Relaxed structures from a DFT study of interstitial Zn at the As core of the 90° Shockley partial in GaAs (F-43m)

They can include metastable forms and reference structures, such as a clean host or a free molecule. Learned potentials proposed many of the starting structures, and made any amorphous part.

The defect in the dipole's cell (As288Ga288Zn, charge -2), relaxed in r2SCAN:
577
Lattice="19.6274 -19.6999 0.0151 21.968 19.6999 -0.0305 0 0 16.0337" pbc="T T T"
As 20.42 -16.825 0.02
Ga 22.71 -15.991 0.013
As 15.671 -13.527 0.018
As 22.614 -13.536 0.008
Ga 17.991 -12.711 0.014
As 10.975 -10.275 0.023
As 17.968 -10.253 0.009
Ga 20.29 -9.434 0.005
As 20.332 -6.98 0.005
Ga 15.704 -6.151 0
Ga 29.493 -6.206 -0.003
Ga 8.6 -6.107 0.014
Ga 22.651 -6.148 0
As 8.51 -3.65 0.013
As 22.773 -3.698 0.003
Ga 31.804 -3.087 0
Ga 3.834 -2.861 0.011
Ga 18.194 -2.883 0.001
As 18.52 -0.44 0.001
As 38.25 -0.447 0.01
Ga 1.164 0.424 0.036
Ga 7.905 0.407 0.044
Ga 20.845 0.401 -0.007
As 21.122 2.85 -0.004
As 35.433 2.85 0.04
Ga 30.574 3.571 -0.003
Ga 16.627 3.738 -0.004
Ga 23.454 3.685 -0.011
Ga 37.741 3.718 0.003
As 23.574 6.144 -0.01
As 16.701 6.173 -0.008
Ga 32.922 6.919 0.011
Ga 18.999 6.969 -0.003
Ga 25.898 6.979 -0.011
As 19.031 9.414 0
As 25.944 9.441 -0.014
Ga 21.327 10.243 -0.012
Ga 28.267 10.274 -0.016
As 21.305 12.697 -0.016
As 28.252 12.737 -0.021
Ga 23.601 13.537 -0.016
As 23.506 15.993 -0.023
Ga 18.889 16.784 -0.012
As 3.489 -0.409 0.082
As 32.199 -0.695 0.172
Ga 13.87 0.614 0.271
As 34.397 -0.731 1.343
Ga 11.628 0.616 1.304
Ga 12.18 -6.057 1.942
As 12.242 -3.573 1.85
Ga 35.073 -3.063 1.89
As 10.952 2.938 1.892
Ga 8.694 7.026 1.942
As 16.962 -16.81 2.038
Ga 19.271 -15.985 2.03
As 19.159 -13.533 2.02
As 26.036 -13.495 1.987
Ga 14.448 -12.759 2.027
Ga 21.466 -12.711 2.012
As 14.461 -10.274 2.013
As 21.439 -10.258 2.009
As 28.299 -10.245 1.983
Ga 30.605 -9.485 1.994
Ga 9.81 -9.392 2.018
Ga 16.794 -9.443 2.016
Ga 23.743 -9.421 2.006
As 30.595 -7.063 2
As 16.842 -6.975 2.02
As 23.78 -6.974 2.005
As 9.83 -6.897 2.01
Ga 32.904 -6.356 2.013
Ga 19.181 -6.161 2.012
Ga 26.087 -6.147 1.997
As 32.856 -3.958 2.013
As 5.045 -3.665 2.02
As 19.309 -3.704 2.02
As 26.191 -3.703 2
Ga 21.651 -2.868 2.008
Ga 28.494 -2.862 2.002
Ga 14.684 -2.82 1.979
As 21.93 -0.42 2.013
As 28.723 -0.439 1.96
Ga 17.487 0.392 2.03
Ga 24.277 0.416 1.982
Zn 30.982 0.409 1.961
Ga 39.344 0.456 1.972
As 17.702 2.849 1.997
As 31.685 2.763 2.022
As 4.227 2.877 2.003
As 24.6 2.866 1.986
Ga 20.007 3.676 2.003
Ga 26.969 3.677 1.962
Ga 6.48 3.765 1.96
Ga 13.197 3.824 1.964
As 34.099 6.035 2.019
As 20.123 6.132 1.998
As 27.064 6.15 1.981
As 13.259 6.245 1.99
Ga 15.569 6.978 1.995
Ga 22.433 6.964 1.993
Ga 29.411 6.959 1.967
As 15.584 9.413 1.992
As 22.481 9.421 1.988
As 29.452 9.446 1.977
Ga 17.878 10.224 2
Ga 24.791 10.265 1.99
As 17.856 12.672 1.999
As 24.777 12.726 1.987
Ga 20.142 13.499 1.984
Ga 27.09 13.574 1.989
As 20.058 15.953 1.975
Ga 22.324 16.811 1.977
As 22.012 19.271 1.986
Ga 7.361 -2.783 2.061
As 15.195 -0.408 2.057
Ga 4.679 0.434 2.067
Ga 34.097 3.505 2.053
As 7.054 -0.328 2.2
As 11.745 -0.361 3.631
Ga 34.108 -0.347 3.667
Ga 11.195 -2.751 3.91
Ga 9.848 3.816 3.922
As 9.841 6.249 3.937
As 20.423 -16.829 4.035
Ga 22.717 -15.988 4.028
As 15.658 -13.557 4.031
As 22.612 -13.537 4.018
Ga 17.979 -12.727 4.024
Ga 24.905 -12.7 4.008
As 10.967 -10.264 4.02
As 17.963 -10.269 4.017
As 24.876 -10.252 4.008
Ga 13.291 -9.405 4.008
Ga 20.284 -9.444 4.013
Ga 27.174 -9.432 3.995
As 20.333 -6.989 4.012
As 27.192 -6.994 4.004
As 13.322 -6.912 3.984
Ga 29.496 -6.216 4.009
Ga 15.678 -6.125 4.023
Ga 22.649 -6.148 4.008
Ga 8.678 -6 4.021
As 29.535 -3.786 4.012
As 15.775 -3.657 4.032
As 22.775 -3.698 4.009
As 36.256 -3.719 3.974
As 8.708 -3.491 4.027
Ga 31.828 -3.047 4.027
Ga 3.81 -2.876 4.014
Ga 18.159 -2.867 4.021
Ga 25.096 -2.857 4.001
As 31.82 -0.625 3.984
As 38.307 -0.456 3.962
As 3.477 -0.42 4.015
As 25.35 -0.409 4.005
Ga 1.167 0.421 3.994
Ga 14.044 0.39 4.045
Ga 20.831 0.402 4.039
Ga 27.678 0.417 3.96
As 14.269 2.866 3.951
As 21.134 2.853 4.005
As 28.085 2.865 3.987
As 7.565 3.009 3.988
Ga 16.57 3.663 3.993
Ga 23.467 3.691 3.993
Ga 30.474 3.676 3.954
Ga 37.725 3.685 4.026
As 16.678 6.116 3.991
As 30.546 6.148 3.993
As 23.587 6.154 3.995
Ga 18.979 6.939 3.999
Ga 32.898 6.94 3.99
Ga 12.134 7.032 3.995
Ga 25.916 6.988 3.987
As 19.019 9.392 3.996
As 12.135 9.46 3.993
As 25.968 9.458 3.989
Ga 14.45 10.201 4.004
Ga 21.322 10.217 3.989
Ga 28.297 10.306 3.983
As 14.445 12.631 4.006
As 21.301 12.667 3.978
As 28.312 12.791 3.985
Ga 16.704 13.511 3.99
Ga 23.592 13.518 3.987
As 23.49 15.974 3.979
Ga 18.903 16.778 3.965
As 18.49 -0.423 4.083
As 35.406 2.806 4.12
Ga 8.079 0.623 4.287
Ga 36.122 0.429 4.586
Ga 10.311 0.608 5.328
As 10.93 2.933 5.902
Ga 19.239 -16.017 6.046
As 19.14 -13.561 6.029
As 26.046 -13.483 6.022
Ga 14.423 -12.778 6.026
Ga 21.452 -12.725 6.024
As 14.45 -10.289 6.011
As 21.431 -10.268 6.018
As 28.33 -10.221 5.993
Ga 16.785 -9.462 6.019
Ga 9.806 -9.391 6.022
Ga 23.737 -9.422 6.008
Ga 30.635 -9.425 6.01
As 16.844 -6.995 6.012
As 23.779 -6.971 6.013
As 30.661 -6.984 6.011
As 9.827 -6.899 6.024
Ga 19.181 -6.173 6.015
Ga 32.976 -6.213 6.021
Ga 12.175 -6.058 6.006
Ga 26.089 -6.139 6.007
As 33.036 -3.758 6.024
As 5.017 -3.7 6.009
As 19.314 -3.717 6.012
As 26.194 -3.688 6.013
As 12.229 -3.57 6.003
Ga 21.655 -2.878 6.014
Ga 28.503 -2.861 6.009
Ga 7.319 -2.808 6.01
As 21.956 -0.43 6.026
As 28.723 -0.405 6.01
Ga 24.274 0.426 6.014
Ga 31.048 0.398 6
Ga 39.413 0.352 5.965
As 17.681 2.847 6.007
As 31.586 2.823 5.985
As 4.231 2.885 6.016
As 24.59 2.875 6.008
Ga 34.01 3.589 6.04
Ga 13.222 3.717 5.966
Ga 20.001 3.665 6.005
Ga 26.945 3.702 5.994
Ga 6.494 3.774 6.017
As 20.12 6.125 6.002
As 34.045 6.086 6.009
As 13.249 6.166 5.982
As 27.054 6.168 6.002
Ga 15.557 6.936 5.993
Ga 8.712 7.036 5.957
Ga 22.434 6.956 6
Ga 29.391 6.994 5.996
As 15.588 9.372 5.993
As 22.477 9.414 5.998
As 29.442 9.468 5.999
Ga 17.874 10.213 5.992
Ga 24.789 10.248 5.996
As 17.853 12.665 5.991
As 24.766 12.707 5.991
Ga 20.152 13.466 5.981
Ga 27.077 13.546 5.986
As 20.064 15.908 5.957
Ga 22.33 16.792 5.988
As 22.102 19.258 5.998
As 16.935 -16.903 6.053
Ga 35.348 -2.977 6.13
Ga 14.639 -2.79 6.057
As 6.762 -0.397 6.089
Ga 4.488 0.422 6.056
Ga 17.307 0.403 6.08
As 14.913 -0.339 6.199
As 35.983 -0.624 6.786
As 10.198 -0.386 7.633
Ga 10.821 -2.774 7.91
As 38.226 -0.636 7.872
As 32.141 -0.48 7.939
Ga 9.862 3.782 7.922
As 20.433 -16.837 8.035
Ga 22.719 -15.989 8.03
As 15.586 -13.654 8.027
As 22.619 -13.534 8.024
Ga 17.926 -12.781 8.027
Ga 24.901 -12.661 8.013
As 10.96 -10.252 8.035
As 17.936 -10.304 8.025
As 24.884 -10.22 8.011
Ga 20.264 -9.463 8.022
Ga 13.297 -9.432 8.013
Ga 27.189 -9.405 7.994
As 13.351 -6.955 7.988
As 20.319 -7 8.024
As 27.223 -6.96 8.004
Ga 15.7 -6.153 8.016
Ga 22.641 -6.158 8.02
Ga 29.531 -6.164 8.008
Ga 8.599 -6.113 8.03
As 8.51 -3.655 8.032
As 15.829 -3.696 8.012
As 22.767 -3.702 8.025
As 29.606 -3.714 8.002
Ga 3.835 -2.871 8.029
Ga 18.192 -2.884 8.02
Ga 25.091 -2.859 8.02
Ga 31.912 -2.943 8.009
As 18.523 -0.44 8.022
As 25.349 -0.407 8.033
Ga 20.849 0.403 8.021
Ga 27.673 0.432 8.032
As 7.62 2.887 7.997
As 21.128 2.853 8.015
As 28.07 2.876 8.017
As 14.346 2.996 8.003
Ga 37.598 3.54 8.005
Ga 16.633 3.734 8.01
Ga 23.46 3.689 8.019
Ga 30.453 3.678 8.007
As 23.575 6.148 8.013
As 30.54 6.149 8.011
As 9.831 6.217 7.956
As 16.707 6.168 8.005
Ga 12.128 6.993 7.982
Ga 19.002 6.97 8.003
Ga 25.904 6.972 8.016
Ga 32.887 6.956 8.017
As 12.127 9.426 7.989
As 19.031 9.416 8
As 25.945 9.436 8.009
Ga 14.441 10.161 7.99
Ga 21.332 10.235 8.004
Ga 28.267 10.266 8.012
As 14.444 12.584 7.988
As 21.306 12.686 8
As 28.25 12.731 8.002
Ga 16.732 13.365 8.049
Ga 23.604 13.523 8
As 23.506 15.976 7.995
Ga 18.964 16.64 8.003
As 36.335 -3.914 8.128
As 3.496 -0.417 8.107
Ga 1.174 0.412 8.063
Ga 7.911 0.405 8.071
As 35.135 2.769 8.082
Ga 34.398 0.4 8.299
Ga 13.873 0.614 8.286
Ga 11.633 0.613 9.32
As 12.241 -3.573 9.867
Ga 31.078 0.397 9.931
As 10.953 2.934 9.908
As 21.927 19.248 9.95
As 16.919 -16.86 10.019
Ga 19.243 -16.013 10.019
As 19.138 -13.558 10.025
As 26.039 -13.492 10.001
Ga 14.435 -12.77 10.036
Ga 21.452 -12.722 10.021
As 14.454 -10.281 10.023
As 21.435 -10.266 10.021
As 28.305 -10.237 9.996
Ga 16.787 -9.45 10.029
Ga 30.611 -9.476 10.008
Ga 9.805 -9.388 10.046
Ga 23.742 -9.42 10.019
As 16.839 -6.981 10.034
As 23.789 -6.97 10.019
As 30.61 -7.048 10.011
As 9.828 -6.895 10.031
Ga 32.923 -6.357 9.999
Ga 19.178 -6.164 10.028
Ga 12.178 -6.057 9.958
Ga 26.101 -6.136 10.011
As 32.91 -3.948 9.985
As 5.041 -3.668 10.042
As 19.307 -3.706 10.037
As 26.213 -3.686 10.015
Ga 21.647 -2.867 10.03
Ga 28.531 -2.866 10.011
Ga 14.683 -2.82 9.995
As 21.93 -0.417 10.049
As 28.768 -0.412 10.04
Ga 17.484 0.393 10.047
Ga 39.207 0.395 9.967
As 17.704 2.85 10.015
As 31.614 2.82 10.02
As 4.234 2.876 10.018
As 24.596 2.871 10.031
Ga 20.009 3.678 10.021
Ga 6.485 3.768 9.975
Ga 13.198 3.818 9.979
As 20.123 6.133 10.011
As 34.049 6.118 10.045
As 13.259 6.237 10.005
As 27.059 6.154 10.029
Ga 8.697 7.032 9.956
Ga 15.57 6.963 10.009
Ga 22.433 6.967 10.017
Ga 29.406 6.959 10.043
As 15.588 9.394 10.007
As 22.479 9.425 10.013
As 29.449 9.445 10.02
Ga 17.891 10.176 10.025
Ga 24.79 10.263 10.014
As 17.881 12.608 10.047
As 24.775 12.724 10.01
Ga 20.154 13.465 10.02
Ga 27.088 13.571 10.011
As 20.075 15.911 10.035
Ga 22.325 16.796 9.995
Ga 35.137 -3.079 10.101
Ga 7.358 -2.787 10.08
As 15.194 -0.409 10.073
Ga 4.67 0.43 10.094
Ga 24.277 0.422 10.056
Ga 34.025 3.637 10.074
Ga 26.962 3.685 10.053
As 7.047 -0.332 10.222
As 34.584 -0.684 10.484
As 11.744 -0.362 11.646
As 32.373 -0.673 11.702
Ga 11.194 -2.752 11.927
Ga 9.846 3.813 11.937
As 20.41 -16.831 12.027
Ga 22.709 -15.992 12.031
As 15.668 -13.544 12.034
As 22.608 -13.539 12.026
Ga 17.987 -12.722 12.033
Ga 24.903 -12.699 12.018
As 17.969 -10.264 12.028
As 24.879 -10.249 12.02
Ga 13.295 -9.401 12.022
Ga 20.289 -9.44 12.026
Ga 27.179 -9.424 12.007
As 20.339 -6.986 12.025
As 27.207 -6.982 12.015
As 13.323 -6.909 11.998
Ga 29.511 -6.19 12.015
Ga 15.679 -6.122 12.036
Ga 22.656 -6.145 12.022
Ga 8.678 -6 12.043
As 29.546 -3.75 12.03
As 15.774 -3.655 12.047
As 22.785 -3.695 12.021
As 8.707 -3.492 12.046
Ga 31.858 -3.071 11.977
Ga 3.803 -2.87 12.032
Ga 18.157 -2.865 12.037
Ga 25.108 -2.852 12.026
As 38.252 -0.464 12.004
As 3.423 -0.418 12.019
As 25.423 -0.412 12.038
Ga 1.085 0.411 11.994
As 14.267 2.863 11.968
As 21.13 2.857 12.028
As 35.406 2.857 12.018
As 7.563 3.007 12.004
Ga 16.567 3.662 12.011
Ga 23.463 3.697 12.034
Ga 37.721 3.699 12.007
As 16.676 6.114 12.012
As 9.838 6.244 11.951
As 23.582 6.158 12.022
Ga 18.982 6.921 12.021
Ga 12.13 7.025 12.007
Ga 25.91 6.993 12.027
As 19.028 9.366 12.024
As 12.129 9.45 12.006
As 25.966 9.463 12.017
Ga 14.445 10.186 12.011
Ga 21.32 10.218 12.021
Ga 28.296 10.311 12.017
As 14.436 12.611 12.008
As 21.301 12.672 12.025
As 28.311 12.794 12.009
Ga 16.718 13.424 12.035
Ga 23.59 13.525 12.01
As 23.485 15.983 12.008
Ga 18.888 16.767 12.008
As 10.966 -10.25 12.052
As 36.287 -3.837 12.085
As 18.48 -0.42 12.102
Ga 14.041 0.389 12.061
Ga 20.818 0.407 12.062
Ga 35.989 0.451 12.071
As 28.118 2.828 12.057
Ga 30.52 3.585 12.076
As 30.572 6.089 12.052
Ga 32.9 6.962 12.052
Ga 27.804 0.358 12.159
Ga 8.077 0.622 12.303
Ga 10.309 0.609 13.342
As 10.927 2.934 13.919
As 16.947 -16.83 14.049
Ga 19.256 -15.998 14.042
As 19.155 -13.541 14.04
As 26.034 -13.491 14.036
Ga 14.481 -12.723 14.04
Ga 21.463 -12.716 14.036
As 14.475 -10.25 14.023
As 21.437 -10.26 14.032
As 28.311 -10.24 14.008
Ga 30.614 -9.45 14.021
Ga 16.808 -9.436 14.032
Ga 23.74 -9.42 14.022
As 16.855 -6.976 14.026
As 23.782 -6.972 14.026
As 30.62 -7.021 14.025
As 9.829 -6.899 14.047
Ga 32.93 -6.28 14.02
Ga 19.192 -6.162 14.028
Ga 12.176 -6.059 14.024
Ga 26.091 -6.144 14.02
As 32.921 -3.857 14.018
As 5.015 -3.69 14.025
As 19.321 -3.709 14.025
As 26.198 -3.703 14.023
As 12.229 -3.571 14.019
Ga 21.662 -2.873 14.026
Ga 35.144 -2.921 14.042
Ga 7.317 -2.802 14.026
Ga 28.482 -2.803 14.028
As 29.1 -0.463 14.039
As 21.96 -0.427 14.032
As 34.996 -0.442 14.015
Ga 32.626 0.324 13.993
Ga 24.285 0.415 14.02
Ga 39.325 0.421 14.023
As 31.875 2.732 14.027
As 17.674 2.847 14.027
As 4.215 2.883 14.025
As 24.608 2.869 14.029
Ga 34.191 3.642 14.049
Ga 13.219 3.716 13.982
Ga 19.993 3.664 14.027
Ga 26.975 3.691 14.044
Ga 6.481 3.769 14.029
As 20.115 6.122 14.029
As 34.129 6.121 14.034
As 13.245 6.166 13.999
As 27.062 6.16 14.027
Ga 15.551 6.941 14.012
Ga 8.701 7.022 13.97
Ga 22.425 6.959 14.023
Ga 29.407 6.972 14.03
As 15.58 9.378 14.013
As 22.475 9.416 14.023
As 29.45 9.454 14.019
Ga 17.881 10.179 14.02
Ga 24.783 10.259 14.016
As 17.871 12.618 14.022
As 24.764 12.717 14.011
Ga 20.139 13.503 14.018
Ga 27.075 13.557 14.004
As 20.047 15.963 14.017
Ga 22.318 16.817 14.012
As 22.029 19.279 14.019
Ga 9.809 -9.391 14.055
Ga 14.638 -2.791 14.074
As 6.747 -0.394 14.095
Ga 4.464 0.42 14.056
Ga 17.297 0.404 14.098
As 14.906 -0.339 14.217
As 10.196 -0.383 15.645
Ga 10.821 -2.772 15.926
Ga 27.762 0.34 15.915
Ga 9.857 3.783 15.938
Ga 24.895 -12.671 16.031
As 24.871 -10.232 16.029
Ga 13.304 -9.431 16.034
Ga 27.174 -9.428 16.013
As 13.354 -6.954 16.007
As 27.193 -6.993 16.024
As 29.507 -3.78 16.021
As 36.292 -3.843 15.993
As 15.831 -3.695 16.029
Ga 25.096 -2.856 16.023
As 25.387 -0.415 16.008
Ga 35.978 0.451 15.98
As 28.145 2.814 16.011
As 7.612 2.889 16.01
As 14.342 2.997 16.021
As 30.583 6.081 16.001
As 9.828 6.218 15.972
Ga 12.126 6.997 15.998
As 12.125 9.43 16.005
Ga 14.437 10.184 16.011
As 14.428 12.611 16.012
Ga 16.714 13.422 16.007
